Relaxed structures from a DFT study of Cl on O's site in a stack of amorphous Al2O3 between Mo(110) electrodes

They can include metastable forms and reference structures, such as a clean host or a free molecule. Learned potentials proposed many of the starting structures, and made any amorphous part.

A periodic cell (Al66ClMo80O98), relaxed in r2SCAN:
245
Lattice="10.3305 0 0 -0.961 10.8722 0 0.2817 -0.5914 27.2371" pbc="T T T"
Mo 1.252 0.744 0.025
Mo 8.733 4.208 0.033
Mo 3.19 8.221 0.004
Mo 8.302 9.554 0
Mo 5.459 10.559 0.043
Mo 8.93 1.431 0.063
Mo 3.637 2.828 0.068
Mo 6.097 4.978 0.088
Mo 0.815 6.167 0.051
Mo 8.545 6.873 0.067
Mo 7.019 8.66 2.13
Mo 1.758 9.981 2.143
Mo 7.766 0.508 2.191
Mo 5.092 1.191 2.176
Mo 2.474 1.834 2.158
Mo -0.142 2.519 2.196
Mo 7.513 3.187 2.203
Mo 4.876 3.905 2.167
Mo 2.25 4.544 2.177
Mo -0.36 5.185 2.196
Mo 7.289 5.953 2.205
Mo 4.62 6.61 2.199
Mo 1.987 7.24 2.177
Mo -0.641 7.935 2.199
Mo 4.367 9.339 2.156
Mo -0.865 10.66 2.196
Mo 3.913 0.152 4.397
Mo 1.292 0.796 4.421
Mo 8.964 1.492 4.423
Mo 6.32 2.19 4.404
Mo 3.676 2.858 4.411
Mo 1.05 3.513 4.398
Mo 8.726 4.218 4.424
Mo 6.081 4.9 4.422
Mo 3.442 5.569 4.41
Mo 0.803 6.252 4.4
Mo 8.483 6.939 4.384
Mo 5.83 7.631 4.419
Mo 3.191 8.313 4.405
Mo 0.573 8.96 4.421
Mo 8.242 9.653 4.423
Mo 5.598 10.34 4.395
Mo 7.778 0.49 6.641
Mo 5.135 1.139 6.618
Mo -0.146 2.525 6.647
Mo 2.256 4.583 6.628
Mo -0.378 5.203 6.592
Mo 7.279 5.923 6.644
Mo 4.64 6.673 6.614
Mo -0.635 7.943 6.648
Mo 7.022 8.67 6.618
Mo 4.385 9.326 6.643
Mo -0.875 10.69 6.629
Mo 2.487 1.856 6.669
Mo 7.563 3.201 6.658
Mo 4.89 3.876 6.665
Mo 2 7.254 6.656
Mo 1.763 9.966 6.666
Mo 8.508 6.923 8.702
Mo 3.896 0.145 8.818
Mo 9.143 1.515 8.813
Mo 3.727 2.814 8.796
Mo 5.968 5.056 8.758
Mo 0.734 6.299 8.844
Mo 5.778 7.592 8.819
Mo 0.525 9.024 8.795
Mo 1.383 0.772 8.865
Mo 6.313 2.104 8.886
Mo 0.995 3.689 8.9
Mo 8.755 4.23 8.855
Mo 3.406 5.453 8.851
Mo 3.188 8.167 8.883
Mo 8.272 9.659 8.904
Mo 5.63 10.383 8.88
O 9.815 3.101 10.272
O 2.699 4.021 10.294
O 1.357 7.727 10.341
Cl 7.004 3.777 10.462
O 4.301 7.848 10.781
O 4.011 -0.139 10.997
Al 7.898 0.332 10.982
Al -0.743 10.5 11.044
O 1.192 1.128 11.101
Al 5.02 1.475 11.139
Al 8.12 8.214 11.203
Al 4.452 9.588 11.219
Al 5.183 6.473 11.565
Al 2.587 0.416 11.992
O 8.437 1.708 12.031
O 3.525 2.033 11.983
Al 2.572 3.483 11.981
O 6.833 7.264 11.958
Al 0.849 8.076 12.015
O 0.562 9.784 12.085
Al 9.64 3.121 12.215
O 8.121 10.024 12.183
O 8.682 4.693 12.309
O 5.42 4.895 12.345
O 9.497 7.481 12.297
O 0.944 3.732 12.608
O 5.937 1.174 12.703
Al 7.025 4.653 12.94
O 4.111 9.627 12.979
Al 9.153 6.061 13.286
O 4.782 7.073 13.328
O 1.893 7.691 13.415
O 3.175 4.176 13.51
Al 7.549 1.916 13.588
Al 6.473 7.361 13.718
O 3.002 0.195 13.753
Al 3.573 8.204 13.808
Al 4.815 0.437 13.912
O 6.528 3.319 13.923
Al 7.949 10.12 13.972
O 9.096 2.834 14.08
Al 4.778 3.747 14.166
O 7.521 5.961 14.176
Al 1.556 4.483 14.277
O 0.184 5.813 14.294
O 7.107 8.723 14.434
O 7.812 0.505 14.628
O 9.453 10.536 14.85
Al 1.857 -0.252 14.998
O 4.491 2.112 14.999
Al 1.185 7.118 15.107
O 5.152 5.119 15.327
O 1.043 3.22 15.359
O 2.345 5.773 15.399
O 4.417 10.48 15.371
O 3.788 7.977 15.58
O 1.322 9.006 15.665
Al 9.554 3.273 15.751
Al 3.917 6.218 15.979
Al 6.994 -0.123 16.116
O 2.043 1.025 16.218
Al 6.719 5.234 16.262
O 7.918 3.871 16.368
Al 3.707 1.563 16.482
Al 9.918 -0.045 16.567
O 0.332 7.007 16.745
Al 3.676 9.445 16.691
O 7.51 9.882 16.731
O 9.776 1.714 16.889
O 6.795 6.839 16.995
Al 1.365 2.667 17.094
O 6.823 1.221 17.272
O 0.166 4.081 17.353
Al 0.755 8.592 17.402
O 4.264 0.255 17.513
O 3.149 2.83 17.638
Al 6.798 8.471 17.614
O 5.265 9.494 17.568
O -0.262 10.02 17.61
Al 6.949 2.924 17.722
O 5.911 4.338 17.702
O 4.063 6.261 17.694
Al 0.405 5.682 17.93
O 2.564 8.69 18.008
Al 5.731 0.316 18.623
Al 9.541 1.918 18.683
Al 5.266 5.526 18.871
O 8.267 3.115 18.971
O 1.758 6.181 18.975
Al 3.24 7.209 18.97
O 0.88 2.291 19.076
O 9.379 0.271 19.222
O 5.575 2.153 19.212
Al 3.969 2.923 19.221
O 0.348 8.422 19.213
O 9.597 5.911 19.272
O 7.368 8.532 19.305
Al -0.558 9.945 19.464
Al 2.18 9.634 19.612
Al 8.397 4.74 19.718
O 4.937 7.154 19.746
O 3.946 4.584 19.809
O 3.75 10.279 19.898
O 6.925 0.279 20.029
O 6.711 5.253 20.023
O 1.886 -0.086 20.067
Al 0.774 6.983 20.292
Al 7.398 10.128 20.376
Al 1.586 1.595 20.533
O 2.382 8.136 20.541
Al 6.443 7.609 20.615
O 3.261 2.109 20.661
Al 6.524 1.853 20.895
O 9.03 9.815 21.165
O 9.057 4.545 21.39
Al 3.216 5.019 21.392
O 6.267 9.168 21.442
Al 4.72 10.067 21.368
O 8.108 1.964 21.552
O 5.651 3.289 21.593
O -0.355 7.441 21.637
O 1.904 6.124 21.655
Al 6.179 4.976 21.904
O 7.269 6.602 21.933
O 0.575 2.033 21.974
O 5.403 0.843 22.133
Al 9.331 2.949 22.148
O 4.603 5.837 22.117
Al 4.204 2.424 22.232
Al 8.972 6.141 22.161
Al 2.632 7.71 22.337
O 3.89 8.959 22.482
O 2.933 3.725 22.554
Al -0.457 9.053 22.589
O 1.376 -0.29 23.436
O 1.225 8.302 23.472
O 8.391 8.875 23.65
Al 0.687 1.311 23.675
O 6.154 4.712 23.749
O 9.265 3.488 23.822
Al 4.776 5.971 23.936
O 8.903 6.145 23.904
O 4.388 2.17 23.998
O 3.322 7.13 24.048
O 5.849 7.404 24.006
O 5.755 10.227 23.968
Al 5.495 0.706 24.061
O 9.299 0.95 24.069
Al 7.592 7.331 24.174
Al 4.61 8.776 24.184
Al 7.484 10.286 24.243
Al 2.366 3.941 24.253
O 1.158 5.299 24.425
O 6.721 1.957 24.711
O 1.488 2.486 24.716
Al 1.517 9.806 24.706
O 3.315 10.247 24.682
Al 5.471 3.414 24.851
O 3.895 4.657 24.895
Al 9.742 4.881 24.913
Al 1.674 7.017 24.869
Al 8.462 2.354 24.988
O 7.745 7.45 25.961
O 4.93 8.469 26.014
O 7.501 10.164 26.001
Mo 4.148 -0.348 27.09
Mo 1.274 2.829 27.07
Mo 3.748 5.006 27.118
Mo 0.87 8.402 27.132
Mo 6.555 1.717 27.162
Mo 6.083 7.048 27.203

A periodic cell (Al66ClMo80O98), relaxed in r2SCAN:
245
Lattice="10.3305 0 0 -0.961 10.8722 0 0.2817 -0.5914 27.2371" pbc="T T T"
Mo 1.249 0.734 0.025
Mo 8.73 4.199 0.03
Mo 3.185 8.211 0.007
Mo 8.299 9.545 0
Mo 5.458 10.553 0.045
Mo 8.927 1.425 0.063
Mo 3.635 2.818 0.069
Mo 6.096 4.97 0.09
Mo 0.811 6.157 0.052
Mo 8.541 6.864 0.066
Mo 7.014 8.649 2.131
Mo 1.753 9.97 2.144
Mo 7.762 0.498 2.192
Mo 5.088 1.18 2.176
Mo 2.469 1.823 2.158
Mo -0.147 2.508 2.196
Mo 7.509 3.176 2.203
Mo 4.872 3.894 2.168
Mo 2.245 4.534 2.178
Mo -0.365 5.175 2.196
Mo 7.285 5.942 2.206
Mo 4.616 6.599 2.2
Mo 1.983 7.229 2.179
Mo -0.645 7.924 2.2
Mo 4.363 9.328 2.157
Mo -0.87 10.65 2.197
Mo 3.908 0.14 4.396
Mo 1.286 0.782 4.42
Mo 8.96 1.48 4.424
Mo 6.315 2.178 4.403
Mo 3.671 2.846 4.41
Mo 1.044 3.502 4.398
Mo 8.72 4.205 4.424
Mo 6.076 4.888 4.423
Mo 3.436 5.557 4.41
Mo 0.797 6.24 4.401
Mo 8.478 6.927 4.385
Mo 5.825 7.619 4.419
Mo 3.186 8.3 4.406
Mo 0.568 8.948 4.422
Mo 8.237 9.639 4.424
Mo 5.593 10.327 4.396
Mo 7.772 0.474 6.641
Mo 5.13 1.125 6.616
Mo -0.155 2.51 6.645
Mo 2.247 4.571 6.626
Mo -0.387 5.19 6.593
Mo 7.272 5.909 6.644
Mo 4.634 6.66 6.613
Mo 7.017 8.655 6.62
Mo 4.379 9.313 6.643
Mo -0.879 10.673 6.632
Mo 2.48 1.843 6.667
Mo 7.556 3.187 6.657
Mo 4.883 3.862 6.663
Mo 1.993 7.24 6.657
Mo -0.64 7.927 6.653
Mo 1.756 9.95 6.666
Mo 8.503 6.907 8.707
Mo 3.888 0.131 8.812
Mo 9.133 1.497 8.812
Mo 3.716 2.799 8.788
Mo 5.959 5.042 8.759
Mo 3.399 5.445 8.844
Mo 5.772 7.577 8.817
Mo 0.525 9.003 8.802
Mo 1.375 0.756 8.861
Mo 6.309 2.091 8.88
Mo 0.98 3.673 8.89
Mo 8.742 4.211 8.855
Mo 0.725 6.289 8.856
Mo 3.183 8.151 8.886
Mo 8.266 9.64 8.91
Mo 5.622 10.368 8.88
O 9.8 3.073 10.265
O 2.682 4.019 10.276
O 1.352 7.695 10.373
Cl 6.986 3.762 10.47
O 4.303 7.836 10.779
O 4.001 -0.152 10.979
Al 7.901 0.287 10.983
Al -0.741 10.476 11.045
O 1.183 1.111 11.09
Al 5.033 1.447 11.123
Al 8.123 8.195 11.216
Al 4.432 9.573 11.23
Al 5.181 6.462 11.57
O 3.536 2.024 11.936
Al 2.568 3.456 11.947
Al 2.581 0.412 11.979
O 8.422 1.672 12.023
O 6.839 7.23 11.962
Al 0.843 8.067 12.042
O 0.575 9.772 12.079
Al 9.628 3.078 12.205
O 8.139 9.998 12.202
O 8.692 4.664 12.3
O 9.502 7.46 12.321
O 5.418 4.891 12.382
O 0.943 3.66 12.594
O 5.92 1.15 12.704
Al 7.038 4.623 12.933
O 4.029 9.626 12.976
Al 9.157 6.026 13.285
O 4.777 7.09 13.322
O 3.172 4.148 13.473
O 1.851 7.707 13.507
Al 7.537 1.875 13.585
O 2.953 0.276 13.747
Al 6.477 7.329 13.723
Al 3.569 8.208 13.847
Al 4.77 0.463 13.914
O 6.53 3.291 13.908
Al 7.971 10.092 13.997
O 9.084 2.795 14.068
Al 4.788 3.757 14.132
Al 1.557 4.386 14.249
O 7.534 5.93 14.175
O 0.196 5.726 14.277
O 7.132 8.684 14.434
O 7.808 0.466 14.632
O 9.483 10.502 14.895
O 4.483 2.133 15.002
Al 1.881 -0.133 15.065
Al 1.232 6.953 15.082
O 5.165 5.107 15.319
O 4.374 10.477 15.348
O 1.006 3.183 15.354
O 2.372 5.651 15.409
O 3.769 7.918 15.596
Al 9.534 3.243 15.741
O 1.626 9.301 15.849
Al 3.926 6.177 15.999
Al 6.942 -0.153 16.118
O 2.041 1.131 16.278
Al 6.719 5.224 16.268
O 7.913 3.862 16.361
Al 3.722 1.624 16.514
Al 9.874 -0.048 16.592
Al 3.516 9.474 16.633
O 0.421 7.098 16.684
O 7.475 9.868 16.736
O 9.733 1.718 16.895
O 6.771 6.834 16.995
Al 1.378 2.719 17.113
O 6.801 1.216 17.259
O 0.185 4.133 17.331
Al 0.828 8.672 17.406
O 4.244 0.295 17.531
O 5.201 9.5 17.525
Al 6.734 8.47 17.612
O -0.275 10.034 17.609
O 3.168 2.901 17.657
Al 6.944 2.913 17.724
O 5.918 4.337 17.711
O 4.055 6.235 17.712
Al 0.403 5.738 17.907
O 2.595 8.692 18.082
Al 5.719 0.298 18.613
Al 9.535 1.921 18.686
Al 5.269 5.524 18.882
O 8.269 3.126 18.963
O 1.747 6.203 18.976
Al 3.25 7.209 18.976
O 0.875 2.312 19.068
O 9.377 0.274 19.219
O 5.587 2.159 19.216
Al 3.986 2.937 19.238
O 9.562 5.949 19.215
O 0.351 8.435 19.202
O 7.333 8.535 19.298
Al -0.557 9.952 19.46
Al 8.399 4.757 19.697
Al 2.188 9.644 19.652
O 3.954 4.594 19.832
O 4.931 7.157 19.756
O 3.753 10.291 19.924
O 6.926 0.278 20.023
O 6.713 5.262 20.032
O 1.881 -0.073 20.068
Al 0.787 7.012 20.299
Al 7.392 10.123 20.366
Al 1.588 1.61 20.523
Al 6.439 7.61 20.624
O 2.356 8.15 20.585
O 3.265 2.114 20.664
Al 6.526 1.854 20.887
O 9.025 9.81 21.157
O 9.086 4.561 21.363
Al 3.217 5.023 21.409
Al 4.726 10.069 21.385
O 8.112 1.982 21.535
O 6.272 9.17 21.453
O 5.652 3.289 21.598
O -0.356 7.447 21.634
O 1.904 6.123 21.663
Al 6.178 4.976 21.911
O 7.272 6.603 21.945
O 0.576 2.038 21.965
O 5.411 0.846 22.143
Al 9.338 2.963 22.13
O 4.605 5.84 22.13
Al 4.207 2.423 22.238
Al 8.978 6.143 22.159
Al 2.629 7.71 22.358
O 3.893 8.957 22.495
O 2.936 3.724 22.563
Al -0.463 9.056 22.586
O 1.374 -0.292 23.429
O 1.22 8.298 23.489
O 8.39 8.873 23.65
Al 0.683 1.31 23.665
O 9.263 3.489 23.808
O 6.157 4.711 23.757
Al 4.778 5.97 23.948
O 8.91 6.143 23.902
O 4.386 2.168 24.006
O 5.848 7.403 24.015
O 5.753 10.226 23.977
Al 5.494 0.705 24.069
O 9.297 0.947 24.064
O 3.32 7.128 24.061
Al 7.593 7.325 24.168
Al 4.61 8.773 24.193
Al 7.483 10.282 24.244
Al 2.367 3.934 24.261
O 1.159 5.293 24.434
O 6.721 1.956 24.713
O 1.482 2.48 24.713
Al 1.51 9.806 24.708
O 3.311 10.245 24.689
Al 5.471 3.411 24.856
O 3.896 4.653 24.902
Al 9.741 4.874 24.912
Al 1.671 7.011 24.879
Al 8.463 2.353 24.979
O 7.744 7.442 25.959
O 4.925 8.464 26.021
O 7.501 10.159 26.002
Mo 4.145 -0.358 27.089
Mo 1.271 2.819 27.07
Mo 3.746 4.996 27.121
Mo 0.865 8.393 27.138
Mo 6.554 1.709 27.162
Mo 6.082 7.04 27.203

A periodic cell (Al66ClMo80O98), relaxed in r2SCAN:
245
Lattice="10.3305 0 0 -0.961 10.8722 0 0.2817 -0.5914 27.2371" pbc="T T T"
Mo 1.239 0.745 -0.002
Mo 8.917 1.444 0.042
Mo 3.624 2.836 0.043
Mo 8.709 4.213 0.012
Mo 0.788 6.173 0.022
Mo 8.528 6.885 0.044
Mo 5.451 10.572 0.022
Mo 6.088 4.992 0.064
Mo 5.074 1.196 2.146
Mo 2.452 1.843 2.124
Mo 4.853 3.909 2.137
Mo 2.226 4.552 2.145
Mo 6.997 8.666 2.108
Mo 4.347 9.34 2.127
Mo 1.736 9.982 2.115
Mo 7.737 0.513 2.163
Mo -0.168 2.522 2.159
Mo 7.488 3.196 2.174
Mo -0.38 5.196 2.17
Mo 7.263 5.961 2.174
Mo 4.601 6.614 2.171
Mo 1.966 7.246 2.154
Mo -0.663 7.937 2.169
Mo -0.886 10.664 2.166
Mo 8.462 6.956 4.345
Mo 3.899 0.155 4.357
Mo 1.27 0.803 4.374
Mo 8.944 1.503 4.378
Mo 6.292 2.207 4.376
Mo 3.656 2.861 4.362
Mo 1.028 3.53 4.358
Mo 8.698 4.237 4.378
Mo 6.054 4.914 4.393
Mo 3.419 5.577 4.382
Mo 0.781 6.269 4.367
Mo 5.808 7.637 4.386
Mo 3.18 8.312 4.378
Mo 0.56 8.968 4.395
Mo 8.22 9.661 4.386
Mo 5.579 10.345 4.359
Mo 7.751 0.513 6.597
Mo 5.118 1.141 6.568
Mo 2.474 1.845 6.584
Mo 10.138 2.559 6.559
Mo 7.541 3.214 6.623
Mo 4.855 3.905 6.639
Mo 2.23 4.573 6.564
Mo 9.908 5.242 6.555
Mo 7.26 5.942 6.598
Mo 4.591 6.664 6.62
Mo 1.992 7.251 6.647
Mo 9.666 7.961 6.628
Mo 7.004 8.686 6.58
Mo 4.371 9.346 6.602
Mo 1.761 9.953 6.617
Mo 9.436 10.698 6.597
Mo 1.335 0.732 8.68
Mo 9.117 1.521 8.742
Mo 3.705 2.76 8.691
Mo 0.977 3.701 8.739
Mo 5.998 5.059 8.677
Mo 8.477 6.971 8.671
Mo 3.885 0.138 8.825
Mo 8.701 4.265 8.8
Mo 0.781 6.307 8.759
Mo 5.774 7.624 8.765
Mo 0.523 9.035 8.8
Mo 5.598 10.417 8.788
Mo 6.306 2.204 8.91
Mo 3.182 8.23 8.851
Mo 8.262 9.7 8.9
Mo 3.467 5.405 9.101
O 9.842 3.059 10.106
O 2.504 3.741 10.065
O 1.481 7.776 10.289
Cl 6.944 4.003 10.598
O 4.444 7.965 10.656
Al 7.791 0.579 10.81
O 4.008 -0.031 11.085
Al 4.994 1.551 11.132
Al 4.456 9.676 11.111
O 3.893 5.312 11.198
Al 8.177 8.241 11.201
Al -0.794 10.608 11.155
Al 5.174 6.519 11.388
O 0.821 1.315 11.78
O 6.916 7.127 11.832
O 3.523 2.209 11.893
Al 10.097 2.87 11.892
Al 2.924 3.886 11.875
Al 2.524 0.66 12.037
Al 0.98 8.175 11.951
O 0.679 9.883 11.97
O 8.455 1.682 12.099
O 9.667 7.446 12.132
O 9.07 4.398 12.341
O 8.267 9.816 12.262
O 1.221 3.85 12.505
O 5.865 1.051 12.744
O 4.163 9.396 12.895
Al 9.452 5.966 13.004
O 4.94 6.78 13.22
O 1.961 7.696 13.428
Al 7.391 1.733 13.538
O 6.352 3.386 13.536
O 3.379 4.152 13.643
Al 7.868 4.177 13.6
Al 6.662 7.111 13.603
Al 3.726 7.939 13.732
Al 4.825 0.059 13.769
O 3.051 0.292 13.761
O 7.875 5.871 14.039
Al 7.971 9.946 14.008
Al 1.651 4.374 14.236
O 0.333 5.764 14.206
O 8.679 2.848 14.403
Al 4.857 3.7 14.446
O 7.118 8.517 14.403
O 7.785 0.345 14.591
O 9.496 10.46 14.896
Al 1.911 -0.164 15.04
Al 1.298 6.984 15.06
O 0.911 3.196 15.311
O 4.374 10.439 15.348
O 4.709 2.292 15.425
O 5.314 5.189 15.408
O 2.421 5.66 15.461
O 3.863 7.871 15.515
O 1.638 9.233 15.809
Al 9.491 3.283 15.933
Al 6.945 -0.182 16.125
Al 3.97 6.175 16.057
O 2.06 1.132 16.228
O 7.857 3.927 16.537
Al 9.889 -0.067 16.585
Al 3.723 1.585 16.627
Al 6.674 5.235 16.568
Al 3.526 9.411 16.607
O 0.428 7.069 16.662
O 7.492 9.83 16.718
O 9.754 1.702 16.938
Al 1.35 2.671 17.101
O 6.815 6.824 17.196
O 6.831 1.158 17.304
O 0.171 4.11 17.347
Al 0.815 8.639 17.395
O 5.208 9.466 17.527
O 4.23 0.208 17.566
O -0.239 10.043 17.597
Al 6.755 8.486 17.678
O 3.083 2.838 17.755
Al 6.831 2.845 17.843
O 5.809 4.292 17.848
O 4.077 6.26 17.766
Al 0.394 5.732 17.904
O 2.586 8.656 18.064
Al 5.727 0.237 18.631
Al 9.497 1.881 18.738
O 8.225 3.083 19.012
Al 5.229 5.531 19
O 1.732 6.187 18.98
Al 3.224 7.209 19.023
O 0.818 2.3 19.124
O 9.358 0.22 19.205
O 5.557 2.121 19.219
O 9.54 5.914 19.202
O 0.304 8.396 19.173
Al 3.96 2.934 19.288
O 7.324 8.548 19.36
Al -0.557 9.931 19.457
Al 2.205 9.655 19.623
Al 8.385 4.73 19.718
O 4.906 7.162 19.837
O 3.909 4.588 19.882
O 3.778 10.245 19.938
O 1.886 -0.087 20.044
O 6.928 0.269 20.047
O 6.704 5.245 20.082
Al 0.76 7.004 20.294
Al 7.402 10.124 20.412
Al 1.573 1.587 20.546
O 2.321 8.155 20.566
O 3.252 2.085 20.697
Al 6.428 7.623 20.683
Al 6.516 1.83 20.929
O 9.047 9.823 21.168
O 9.082 4.549 21.373
Al 4.728 10.062 21.418
Al 3.186 5.016 21.458
O 6.283 9.183 21.508
O 8.112 1.96 21.552
O 5.634 3.272 21.606
O -0.381 7.439 21.621
O 1.886 6.132 21.665
Al 6.167 4.959 21.946
O 0.569 2.022 21.984
O 7.263 6.602 21.979
Al 9.338 2.95 22.142
O 5.397 0.838 22.156
O 4.591 5.814 22.157
Al 8.973 6.131 22.169
Al 4.185 2.412 22.264
Al 2.603 7.714 22.355
O 3.879 8.94 22.488
O 2.906 3.707 22.587
Al -0.459 9.049 22.598
O 1.369 -0.294 23.434
O 1.196 8.297 23.468
O 8.378 8.874 23.638
Al 0.672 1.3 23.682
O 9.252 3.493 23.808
O 6.154 4.705 23.773
O 8.906 6.147 23.906
O 4.37 2.159 24.023
Al 4.763 5.97 23.968
O 5.828 7.403 24.009
O 5.735 10.223 23.971
Al 5.479 0.699 24.098
O 9.282 0.947 24.055
O 3.298 7.128 24.059
Al 7.576 7.324 24.148
Al 4.589 8.77 24.192
Al 7.467 10.283 24.23
Al 2.348 3.932 24.29
O 1.144 5.295 24.425
O 6.714 1.956 24.699
O 1.462 2.475 24.726
Al 1.496 9.804 24.718
O 3.295 10.236 24.674
Al 5.462 3.405 24.866
O 3.887 4.649 24.9
Al 9.728 4.876 24.915
Al 1.648 7.015 24.875
Al 8.451 2.357 24.974
O 7.728 7.458 25.937
O 4.911 8.475 26.008
O 7.487 10.171 25.984
Mo 1.251 2.831 27.05
Mo 4.133 -0.347 27.072
Mo 6.538 1.72 27.135
Mo 3.721 5.015 27.111
Mo 0.849 8.408 27.113
Mo 6.066 7.05 27.178
Mo 3.448 7.632 27.222
Mo 8.567 8.969 27.214
